Relaxed structures: FrK2F3

In FrK2F3, one Fr atom in 9 was replaced by Cs or Ba. All runs used one cell of 54 atoms, in which the atoms and the lattice relaxed.

FrK2F3 (P-3m1), relaxed in PBEsol (our DFT code):
{"group": "P-3m1", "cell": {"a": 3.933, "c": 9.716}, "sites": [["F", "1b", 0, 0, 0.5], ["F", "2d", "1/3", "2/3", 0.1986], ["Fr", "1a", 0, 0, 0], ["K", "2d", "1/3", "2/3", 0.6508]]}

FrK2F3 (P-3m1), relaxed in PBEsol0 (VASP):
{"group": "P-3m1", "cell": {"a": 3.916, "c": 9.7}, "sites": [["F", "1b", 0, 0, 0.5], ["F", "2d", "1/3", "2/3", 0.8016], ["Fr", "1a", 0, 0, 0], ["K", "2d", "1/3", "2/3", 0.3489]]}

Cs substituting for Fr in FrK2F3 (P-3m1), 1 in 9, relaxed in r2SCAN (our DFT code):
{"group": "R-3m", "cell": {"a": 11.886, "c": 29.09}, "sites": [["Cs", "3a", 0, 0, 0], ["F", "3b", 0, 0, 0.5], ["F", "6c", 0, 0, 0.1668], ["F", "18g", 0, 0.3332, 0.5], ["F", "18h", 0.1096, 0.2192, 0.0664], ["F", "18h", 0.1111, 0.2222, 0.4006], ["F", "18h", 0.1111, 0.5556, 0.4006], ["Fr", "6c", 0, 0, 0.3333], ["Fr", "18f", 0, 0.3327, 0], ["K", "18h", 0.1106, 0.5553, 0.2166], ["K", "18h", 0.1109, 0.2219, 0.8832], ["K", "18h", 0.1111, 0.2222, 0.2165]]}

Cs substituting for Fr in FrK2F3 (P-3m1), 1 in 9, relaxed in PBEsol (our DFT code):
{"group": "R-3m", "cell": {"a": 11.788, "c": 29.117}, "sites": [["Cs", "3a", 0, 0, 0], ["F", "3b", 0, 0, 0.5], ["F", "6c", 0, 0, 0.1667], ["F", "18g", 0, 0.3333, 0.5], ["F", "18h", 0.1097, 0.2195, 0.0654], ["F", "18h", 0.1111, 0.2222, 0.3996], ["F", "18h", 0.1111, 0.2222, 0.7329], ["Fr", "6c", 0, 0, 0.3333], ["Fr", "18f", 0, 0.3329, 0], ["K", "18h", 0.1106, 0.5553, 0.217], ["K", "18h", 0.111, 0.2219, 0.8837], ["K", "18h", 0.1111, 0.2222, 0.2169]]}

Cs substituting for Fr in FrK2F3 (P-3m1), 1 in 9, relaxed in PBEsol0 (VASP):
{"group": "R-3m", "cell": {"a": 11.737, "c": 29.068}, "sites": [["Cs", "3a", 0, 0, 0], ["F", "3b", 0, 0, 0.5], ["F", "6c", 0, 0, 0.1667], ["F", "18g", 0, 0.3333, 0.5], ["F", "18h", 0.1098, 0.2196, 0.0653], ["F", "18h", 0.1111, 0.2221, 0.3996], ["F", "18h", 0.1111, 0.2221, 0.7329], ["Fr", "6c", 0, 0, 0.3333], ["Fr", "18f", 0, 0.3329, 0], ["K", "18h", 0.1107, 0.5553, 0.2171], ["K", "18h", 0.1109, 0.2219, 0.8838], ["K", "18h", 0.1111, 0.2221, 0.217]]}

Cs substituting for Fr in FrK2F3 (P-3m1), 1 in 9, relaxed in HSE06 (VASP):
{"group": "R-3m", "cell": {"a": 11.969, "c": 29.429}, "sites": [["Cs", "3a", 0, 0, 0], ["F", "3b", 0, 0, 0.5], ["F", "6c", 0, 0, 0.1667], ["F", "18g", 0, 0.3333, 0.5], ["F", "18h", 0.1099, 0.2199, 0.0654], ["F", "18h", 0.1111, 0.2221, 0.3995], ["F", "18h", 0.1111, 0.2222, 0.7328], ["Fr", "6c", 0, 0, 0.3333], ["Fr", "18f", 0, 0.3329, 0], ["K", "18h", 0.1108, 0.5554, 0.2168], ["K", "18h", 0.1109, 0.2218, 0.8836], ["K", "18h", 0.1111, 0.2221, 0.2168]]}

Ba substituting for Fr in FrK2F3 (P-3m1), 1 in 9, spin-polarized, relaxed in r2SCAN (our DFT code):
{"group": "R-3m", "cell": {"a": 11.921, "c": 29.058}, "sites": [["Ba", "3a", 0, 0, 0], ["F", "3b", 0, 0, 0.5], ["F", "6c", 0, 0, 0.166], ["F", "18g", 0, 0.332, 0.5], ["F", "18h", 0.096, 0.192, 0.06], ["F", "18h", 0.1093, 0.5546, 0.4024], ["F", "18h", 0.1106, 0.2212, 0.4028], ["Fr", "6c", 0, 0, 0.3327], ["Fr", "18f", 0, 0.336, 0], ["K", "18h", 0.1101, 0.2202, 0.5496], ["K", "18h", 0.1106, 0.2211, 0.2167], ["K", "18h", 0.1109, 0.5554, 0.5497]]}

Ba substituting for Fr in FrK2F3 (P-3m1), 1 in 9, spin-polarized, relaxed in PBEsol (our DFT code):
{"group": "R-3m", "cell": {"a": 11.823, "c": 29.094}, "sites": [["Ba", "3a", 0, 0, 0], ["F", "3b", 0, 0, 0.5], ["F", "6c", 0, 0, 0.1657], ["F", "18g", 0, 0.3322, 0.5], ["F", "18h", 0.0961, 0.1922, 0.0585], ["F", "18h", 0.1088, 0.5544, 0.4017], ["F", "18h", 0.111, 0.2219, 0.4021], ["Fr", "6c", 0, 0, 0.3328], ["Fr", "18f", 0, 0.3371, 0], ["K", "18h", 0.1099, 0.2199, 0.5501], ["K", "18h", 0.1104, 0.2209, 0.2171], ["K", "18h", 0.1108, 0.5554, 0.5503]]}

Ba substituting for Fr in FrK2F3 (P-3m1), 1 in 9, spin-polarized, relaxed in PBEsol0 (VASP):
{"group": "R-3m", "cell": {"a": 11.752, "c": 29.06}, "sites": [["Ba", "3a", 0, 0, 0], ["F", "3b", 0, 0, 0.5], ["F", "6c", 0, 0, 0.1657], ["F", "18g", 0, 0.3323, 0.5], ["F", "18h", 0.0964, 0.1927, 0.0591], ["F", "18h", 0.1091, 0.5546, 0.4016], ["F", "18h", 0.1109, 0.2218, 0.4021], ["Fr", "6c", 0, 0, 0.333], ["Fr", "18f", 0, 0.3368, 0], ["K", "18h", 0.1103, 0.2206, 0.5503], ["K", "18h", 0.1105, 0.2209, 0.2172], ["K", "18h", 0.1106, 0.5553, 0.5503]]}

Ba substituting for Fr in FrK2F3 (P-3m1), 1 in 9, spin-polarized, relaxed in HSE06 (VASP):
{"group": "R-3m", "cell": {"a": 11.996, "c": 29.47}, "sites": [["Ba", "3a", 0, 0, 0], ["F", "3b", 0, 0, 0.5], ["F", "6c", 0, 0, 0.1655], ["F", "18g", 0, 0.3319, 0.5], ["F", "18h", 0.0956, 0.1911, 0.0582], ["F", "18h", 0.109, 0.5545, 0.4019], ["F", "18h", 0.1109, 0.2217, 0.4023], ["Fr", "6c", 0, 0, 0.3327], ["Fr", "18f", 0, 0.3367, 0], ["K", "18h", 0.1095, 0.2191, 0.5499], ["K", "18h", 0.1105, 0.221, 0.2169], ["K", "18h", 0.1108, 0.5554, 0.5503]]}
